Relaxed structures from a DFT study of Zn substituting for Ru at the Σ5 (310)[001] symmetric tilt grain boundary in CsCl-type RuAl

They can include metastable forms and reference structures, such as a clean host or a free molecule. Learned potentials proposed many of the starting structures, and made any amorphous part.

A bicrystal and its third vector (Al26Ru25Zn), relaxed in r2SCAN:
52
Lattice="2.983 0 0 0 9.4332 -0.0022 0.0003 -0.0057 25.0565" pbc="T T T"
Ru 1.493 8.675 0.608
Al 0.001 4.091 0.856
Ru 1.493 5.915 1.688
Al 0.001 0.969 1.959
Ru 1.493 2.951 2.531
Al 0.001 7.74 2.632
Al 0.001 4.8 3.617
Ru 1.493 0.091 3.686
Al 0.001 2.025 4.527
Ru 1.492 6.704 4.488
Ru 1.492 3.863 5.481
Al 0.001 8.542 5.548
Ru 1.492 1.039 6.418
Al 0.001 5.773 6.377
Al 0.001 2.909 7.38
Ru 1.492 7.606 7.405
Al 0.001 0.099 8.285
Ru 1.492 4.824 8.264
Ru 1.492 1.999 9.316
Al 0.001 6.608 9.319
Al 0.001 3.941 10.066
Ru 1.492 8.493 10.162
Al 0.001 0.827 10.967
Ru 1.492 5.65 11.353
Al 0.001 7.724 11.984
Zn 0.002 2.747 12.472
Ru 1.493 0.444 13.045
Al 0.001 5.349 13.381
Ru 1.493 3.581 14.306
Al 0.002 8.414 14.51
Al 0.002 1.654 15.069
Ru 1.493 6.47 15.106
Al 0.002 4.611 16.155
Ru 1.493 9.341 16.222
Ru 1.493 2.681 17.018
Al 0.002 7.397 17.08
Ru 1.493 5.541 18.027
Al 0.002 0.859 18.088
Al 0.002 3.617 18.896
Ru 1.493 8.37 18.968
Ru 1.493 1.788 19.947
Al 0.002 6.523 19.927
Ru 1.493 4.588 20.774
Al 0.002 9.294 20.839
Al 0.002 2.805 21.838
Ru 1.493 7.426 21.889
Al 0.002 5.463 22.548
Ru 1.493 0.932 22.718
Al 0.002 8.611 23.546
Ru 1.493 3.795 23.889
Al 0.002 1.764 24.493
Ru 0.002 6.518 24.745
